Relaxed structures: I4/mmm TiAl3(001) on I-4 ZnGa2Se4(100)

4 cells of TiAl3(001) on 1 of ZnGa2Se4(100), with [110] along [010]; the film is strained by +2.5% and +0.8% in the plane and −0.7% along its normal. The learned potential PET-MAD placed the film on the substrate, for up to three pairs of terminations. DFT then relaxed up to 6 Å on each side of the interface, with the rest of the substrate held and the rest of the film rigid, and the same atoms of each slab alone.

The interface (36 Al, 14 Ga, 28 Se, 12 Ti and 7 Zn atoms), relaxed in r2SCAN+rVV10:
97
Lattice="5.5327 0 0 0 10.8763 0 0 0 44.8" pbc="T T F"
Se 1.448 1.269 6.739
Se 4.108 4.161 6.841
Ga 2.735 2.649 8.088
Zn 0.331 0.429 8.576
Ga 5.198 5.013 8.667
Se 4.11 6.917 9.607
Se 1.465 9.426 9.652
Se 4.124 1.496 9.808
Se 1.405 3.945 9.797
Zn 2.758 5.484 11.119
Ga 0.014 8.172 11.121
Ga 2.786 10.86 11.103
Se 1.337 1.426 12.418
Se 4.229 4.01 12.446
Se 1.437 6.887 12.591
Se 4.061 9.427 12.557
Zn 0 0 13.886
Ga 2.766 2.719 13.886
Ga 0 5.438 13.886
Se 4.096 6.887 15.181
Se 1.472 9.427 15.215
Se 1.295 3.989 15.323
Se 4.204 1.449 15.358
Ga 2.766 0 16.652
Zn 2.766 5.438 16.652
Ga 0 8.157 16.652
Se 1.329 1.449 17.947
Se 4.238 3.989 17.982
Se 1.437 6.887 18.124
Se 4.061 9.427 18.09
Zn 0 0 19.419
Ga 2.766 2.719 19.419
Ga 0 5.438 19.419
Se 4.091 6.947 20.666
Se 1.482 9.366 20.694
Se 4.215 1.441 20.888
Se 1.313 4.014 20.861
Ga 2.849 10.751 22.116
Zn 2.663 5.611 22.178
Ga 0.003 8.155 22.184
Se 4.376 4.225 23.244
Se 1.328 1.155 23.473
Se 4.181 9.447 23.667
Se 1.259 6.919 23.809
Ga 2.92 2.704 24.288
Ga 4.844 5.763 25.177
Zn 0.709 10.243 25.251
Se 1.756 4.202 25.849
Se 4.433 1.58 25.858
Ti 3.245 5.628 27.493
Al 3.217 8.342 27.482
Ti 0.46 8.388 27.476
Ti 3.175 0.167 27.581
Ti 0.354 2.923 27.586
Al 0.44 0.169 27.751
Al 3.141 2.905 27.771
Al 0.429 5.669 27.769
Al 1.798 1.567 29.74
Al 4.56 1.558 29.735
Al 1.801 4.29 29.735
Al 4.56 4.286 29.73
Al 1.837 7.031 29.676
Al 4.571 7.027 29.678
Al 1.826 9.715 29.693
Al 4.56 9.708 29.695
Ti 0.422 0.21 31.808
Al 3.189 0.203 31.815
Al 0.416 2.934 31.822
Ti 3.182 2.933 31.813
Ti 0.425 5.656 31.795
Al 3.192 5.658 31.808
Al 0.424 8.37 31.796
Ti 3.189 8.365 31.798
Al 1.804 1.571 33.915
Al 4.574 1.571 33.917
Al 1.808 4.29 33.917
Al 4.57 4.29 33.915
Al 1.804 7.009 33.915
Al 4.574 7.01 33.917
Al 1.808 9.729 33.917
Al 4.57 9.728 33.915
Al 0.421 0.215 35.984
Al 3.187 2.934 35.984
Al 0.421 5.654 35.984
Al 3.187 8.373 35.984
Ti 3.188 0.214 36.052
Ti 0.421 2.933 36.052
Ti 3.188 5.652 36.052
Ti 0.421 8.371 36.052
Al 1.804 1.577 38.061
Al 4.57 1.574 38.059
Al 1.804 4.293 38.059
Al 4.57 4.296 38.061
Al 1.804 7.015 38.061
Al 4.57 7.013 38.059
Al 1.804 9.732 38.059
Al 4.57 9.734 38.061

The slab of I-4 ZnGa2Se4(100) alone (14 Ga, 28 Se and 7 Zn atoms), relaxed in r2SCAN+rVV10:
49
Lattice="5.5327 0 0 0 10.8763 0 0 0 33.6" pbc="T T F"
Se 1.448 1.269 6.89
Se 4.108 4.161 6.992
Ga 2.735 2.649 8.238
Zn 0.331 0.429 8.727
Ga 5.198 5.013 8.818
Se 4.11 6.917 9.757
Se 1.465 9.426 9.803
Se 1.405 3.945 9.948
Se 4.124 1.496 9.959
Zn 2.758 5.484 11.27
Ga 0.014 8.172 11.271
Ga 2.786 10.86 11.254
Se 1.337 1.426 12.569
Se 4.229 4.01 12.597
Se 1.437 6.887 12.742
Se 4.061 9.427 12.708
Zn 0 0 14.037
Ga 2.766 2.719 14.037
Ga 0 5.438 14.037
Se 4.096 6.887 15.332
Se 1.472 9.427 15.366
Se 4.204 1.449 15.508
Se 1.295 3.989 15.474
Ga 2.766 0 16.803
Zn 2.766 5.438 16.803
Ga 0 8.157 16.803
Se 1.329 1.449 18.098
Se 4.238 3.989 18.133
Se 4.061 9.427 18.24
Se 1.437 6.887 18.275
Zn 0 0 19.57
Ga 2.766 2.719 19.57
Ga 0 5.438 19.57
Se 4.1 6.911 20.846
Se 1.464 9.418 20.894
Se 4.194 1.427 21.037
Se 1.301 4.01 21.008
Zn 2.78 5.497 22.315
Ga 5.518 8.172 22.336
Ga 2.742 10.856 22.343
Se 1.412 1.504 23.63
Se 4.117 3.948 23.65
Se 1.415 6.91 23.843
Se 4.066 9.428 23.798
Ga 0.334 4.993 24.766
Zn 5.204 0.445 24.862
Ga 2.795 2.642 25.364
Se 1.429 4.159 26.594
Se 4.077 1.265 26.707

The strained slab of I4/mmm TiAl3(001) alone (36 Al and 12 Ti atoms), relaxed in r2SCAN+rVV10:
48
Lattice="5.5327 0 0 0 10.8763 0 0 0 24" pbc="T T F"
Al 0.437 0.225 6.736
Al 3.203 2.944 6.736
Al 0.437 5.663 6.736
Al 3.203 8.382 6.736
Ti 3.203 0.224 6.814
Ti 0.437 2.943 6.814
Ti 3.203 5.663 6.814
Ti 0.437 8.382 6.814
Al 1.82 1.584 8.882
Al 4.587 1.584 8.882
Al 1.821 4.303 8.882
Al 4.587 4.303 8.882
Al 1.82 7.022 8.882
Al 4.587 7.022 8.882
Al 1.821 9.741 8.882
Al 4.587 9.741 8.882
Ti 0.437 0.224 11.036
Al 3.204 0.225 10.971
Al 0.437 2.943 10.971
Ti 3.204 2.943 11.036
Ti 0.437 5.662 11.036
Al 3.204 5.663 10.971
Al 0.437 8.382 10.971
Ti 3.204 8.382 11.036
Al 1.819 1.583 13.124
Al 4.589 1.584 13.126
Al 1.823 4.303 13.126
Al 4.586 4.303 13.124
Al 1.819 7.021 13.124
Al 4.589 7.022 13.126
Al 1.823 9.741 13.126
Al 4.586 9.741 13.124
Al 0.436 0.228 15.193
Al 3.202 2.947 15.193
Al 0.436 5.666 15.193
Al 3.202 8.385 15.193
Ti 3.203 0.226 15.261
Ti 0.437 2.945 15.261
Ti 3.203 5.664 15.261
Ti 0.437 8.383 15.261
Al 1.819 1.589 17.27
Al 4.585 1.587 17.268
Al 1.819 4.306 17.268
Al 4.585 4.309 17.27
Al 1.819 7.028 17.27
Al 4.585 7.025 17.268
Al 1.819 9.744 17.268
Al 4.585 9.747 17.27

The interface (36 Al, 14 Ga, 28 Se, 12 Ti and 7 Zn atoms), relaxed in r2SCAN+rVV10:
97
Lattice="5.5327 0 0 0 10.8763 0 0 0 44.8" pbc="T T F"
Se 1.448 1.269 6.669
Se 4.108 4.161 6.77
Ga 2.735 2.649 8.017
Zn 0.331 0.429 8.506
Ga 5.198 5.013 8.597
Se 4.11 6.917 9.536
Se 1.465 9.426 9.582
Se 4.124 1.496 9.738
Se 1.405 3.945 9.727
Zn 2.758 5.484 11.049
Ga 2.786 10.86 11.033
Ga 0.014 8.172 11.05
Se 1.337 1.426 12.348
Se 4.229 4.01 12.376
Se 1.437 6.887 12.521
Se 4.061 9.427 12.487
Zn 0 0 13.816
Ga 2.766 2.719 13.816
Ga 0 5.438 13.816
Se 4.096 6.887 15.111
Se 1.472 9.427 15.145
Se 4.204 1.449 15.287
Se 1.295 3.989 15.253
Ga 2.766 0 16.582
Zn 2.766 5.438 16.582
Ga 0 8.157 16.582
Se 1.329 1.449 17.877
Se 4.238 3.989 17.912
Se 4.061 9.427 18.02
Se 1.437 6.887 18.054
Zn 0 0 19.349
Ga 2.766 2.719 19.349
Ga 0 5.438 19.349
Se 4.104 6.933 20.581
Se 1.483 9.384 20.605
Se 4.189 1.427 20.84
Se 1.3 3.989 20.786
Zn 2.714 5.546 22.045
Ga 0.021 8.158 22.078
Ga 2.81 10.746 22.082
Se 4.347 4.14 23.218
Se 1.3 1.044 23.562
Se 1.398 6.93 23.603
Se 4.141 9.375 23.577
Ga 2.842 2.68 24.319
Ga 5.141 5.781 24.963
Zn 0.464 10.051 25.306
Se 1.619 4.15 25.86
Se 4.28 1.543 25.991
Al 5.326 5.961 27.533
Al 5.508 8.637 27.471
Al 2.691 5.847 27.642
Al 2.82 8.523 27.583
Al 2.836 0.299 27.705
Al 0.067 3.101 27.727
Al 0.134 0.337 27.797
Al 2.842 3.058 27.802
Ti 4.177 4.498 29.532
Ti 1.321 7.2 29.496
Ti 1.439 1.739 29.597
Ti 4.21 9.909 29.638
Al 1.405 4.493 29.732
Al 4.105 7.228 29.7
Al 4.205 1.733 29.792
Al 1.441 9.864 29.762
Al 2.798 3.123 31.749
Al 0.012 5.834 31.728
Al 2.78 5.842 31.741
Al 0.019 8.54 31.734
Al 0.045 0.389 31.767
Al 2.812 0.39 31.765
Al 0.036 3.118 31.757
Al 2.793 8.549 31.761
Ti 4.179 1.755 33.834
Ti 1.413 4.474 33.834
Ti 4.179 7.193 33.834
Ti 1.413 9.912 33.834
Al 1.41 1.756 33.899
Al 4.177 4.475 33.899
Al 1.41 7.194 33.899
Al 4.177 9.913 33.899
Al 0.029 0.396 36.029
Al 2.793 0.396 36.029
Al 0.026 3.115 36.029
Al 2.796 3.115 36.029
Al 0.029 5.834 36.029
Al 2.793 5.834 36.029
Al 0.026 8.553 36.029
Al 2.796 8.553 36.029
Ti 1.41 1.754 38.06
Ti 4.176 4.473 38.06
Ti 1.41 7.192 38.06
Ti 4.176 9.912 38.06
Al 4.176 1.754 38.17
Al 1.409 4.473 38.17
Al 4.176 7.192 38.17
Al 1.409 9.911 38.17

The strained slab of I4/mmm TiAl3(001) alone (36 Al and 12 Ti atoms), relaxed in r2SCAN+rVV10:
48
Lattice="5.5327 0 0 0 10.8763 0 0 0 24" pbc="T T F"
Al 0.048 0.36 6.734
Al 2.815 0.361 6.734
Al 0.049 3.08 6.734
Al 2.815 3.079 6.734
Al 0.048 5.798 6.734
Al 2.815 5.799 6.734
Al 0.049 8.518 6.734
Al 2.815 8.517 6.734
Ti 1.431 1.72 8.704
Ti 4.197 4.439 8.704
Ti 1.431 7.158 8.704
Ti 4.197 9.877 8.704
Al 4.197 1.72 8.82
Al 1.431 4.439 8.82
Al 4.197 7.158 8.82
Al 1.431 9.877 8.82
Al 0.047 0.36 10.853
Al 2.814 0.36 10.853
Al 0.047 3.079 10.853
Al 2.814 3.079 10.853
Al 0.047 5.799 10.853
Al 2.814 5.798 10.853
Al 0.047 8.517 10.853
Al 2.814 8.518 10.853
Ti 4.197 1.72 12.943
Ti 1.431 4.439 12.943
Ti 4.197 7.158 12.943
Ti 1.431 9.877 12.943
Al 1.428 1.72 13.008
Al 4.194 4.439 13.008
Al 1.428 7.158 13.008
Al 4.194 9.877 13.008
Al 0.047 0.36 15.138
Al 2.81 0.361 15.139
Al 0.044 3.08 15.139
Al 2.813 3.079 15.138
Al 0.047 5.799 15.138
Al 2.81 5.799 15.139
Al 0.044 8.518 15.139
Al 2.813 8.518 15.138
Ti 1.428 1.719 17.17
Ti 4.194 4.438 17.17
Ti 1.428 7.157 17.17
Ti 4.194 9.876 17.17
Al 4.193 1.719 17.279
Al 1.427 4.438 17.279
Al 4.193 7.157 17.279
Al 1.427 9.876 17.279
